Relaxed crystal structures

ThIn (Pbcm), relaxed in r2SCAN:
{"group": "Pbcm", "cell": {"a": 10.881, "b": 9.996, "c": 6.51}, "sites": [["Th", "4c", 0.1122, 0.25, 0], ["Th", "4d", 0.1913, 0.6304, 0.25], ["Th", "4d", 0.3825, 0.032, 0.25], ["In", "4c", 0.5685, 0.25, 0], ["In", "4d", 0.0904, 0.9478, 0.25], ["In", "4d", 0.3567, 0.3693, 0.25]]}

ThIn (P4/mmm), relaxed in r2SCAN:
{"group": "P4/mmm", "cell": {"a": 3.502, "c": 4.653}, "sites": [["Th", "1a", 0, 0, 0], ["In", "1d", 0.5, 0.5, 0.5]]}

ThIn (I41/amd), relaxed in PBEsol:
{"group": "I4_1/amd", "origin": 1, "cell": {"a": 4.621, "c": 10.339}, "sites": [["Th", "4a", 0, 0, 0], ["In", "4b", 0, 0, 0.5]]}

ThIn (Fd-3m), relaxed in PBEsol:
{"group": "Fd-3m", "origin": 1, "cell": {"a": 7.617}, "sites": [["Th", "8a", 0, 0, 0], ["In", "8b", 0.5, 0.5, 0.5]]}

ThIn (P-62m), relaxed in r2SCAN:
{"group": "P-62m", "cell": {"a": 8.224, "c": 6.795}, "sites": [["Th", "3f", 0.3129, 0, 0], ["Th", "3g", 0.6464, 0, 0.5], ["In", "2e", 0, 0, 0.2862], ["In", "4h", "1/3", "2/3", 0.2274]]}

ThIn (P4/mmm), relaxed in r2SCAN:
{"group": "P4/mmm", "cell": {"a": 4.198, "c": 3.298}, "sites": [["Th", "1a", 0, 0, 0], ["In", "1d", 0.5, 0.5, 0.5]]}

ThIn (P213), relaxed in PBEsol:
{"group": "P2_13", "cell": {"a": 6.122}, "sites": [["Th", "4a", 0.1577, 0.1577, 0.1577], ["In", "4a", 0.8449, 0.8449, 0.8449]]}

ThIn (I41/amd), relaxed in r2SCAN:
{"group": "I4_1/amd", "origin": 2, "cell": {"a": 4.502, "c": 23.918}, "sites": [["Th", "8e", 0, 0.25, 0.1771], ["In", "8e", 0, 0.25, 0.039]]}

ThIn (Cmcm), relaxed in r2SCAN:
{"group": "Cmcm", "cell": {"a": 4.699, "b": 14.384, "c": 7.181}, "sites": [["Th", "4c", 0, 0.0484, 0.25], ["Th", "4c", 0, 0.7749, 0.25], ["In", "8f", 0, 0.3988, 0.047]]}

ThIn (I4/mmm), relaxed in PBEsol:
{"group": "I4/mmm", "cell": {"a": 6.922, "c": 9.111}, "sites": [["Th", "4e", 0, 0, 0.2806], ["Th", "4d", 0, 0.5, 0.25], ["In", "8h", 0.2251, 0.2251, 0]]}

ThIn (Cmcm), relaxed in PBEsol:
{"group": "Cmcm", "cell": {"a": 9.733, "b": 7.712, "c": 5.848}, "sites": [["Th", "8g", 0.1995, 0.3345, 0.25], ["In", "4a", 0, 0, 0], ["In", "4c", 0, 0.6612, 0.25]]}

ThIn (I41/amd), no spin, relaxed in r2SCAN:
{"group": "I4_1/amd", "origin": 2, "cell": {"a": 4.522, "c": 23.743}, "sites": [["Th", "8e", 0, 0.25, 0.0717], ["In", "8e", 0, 0.25, 0.2101]]}

ThIn (Pm-3m), relaxed in r2SCAN:
{"group": "Pm-3m", "cell": {"a": 3.888}, "sites": [["Th", "1a", 0, 0, 0], ["In", "1b", 0.5, 0.5, 0.5]]}
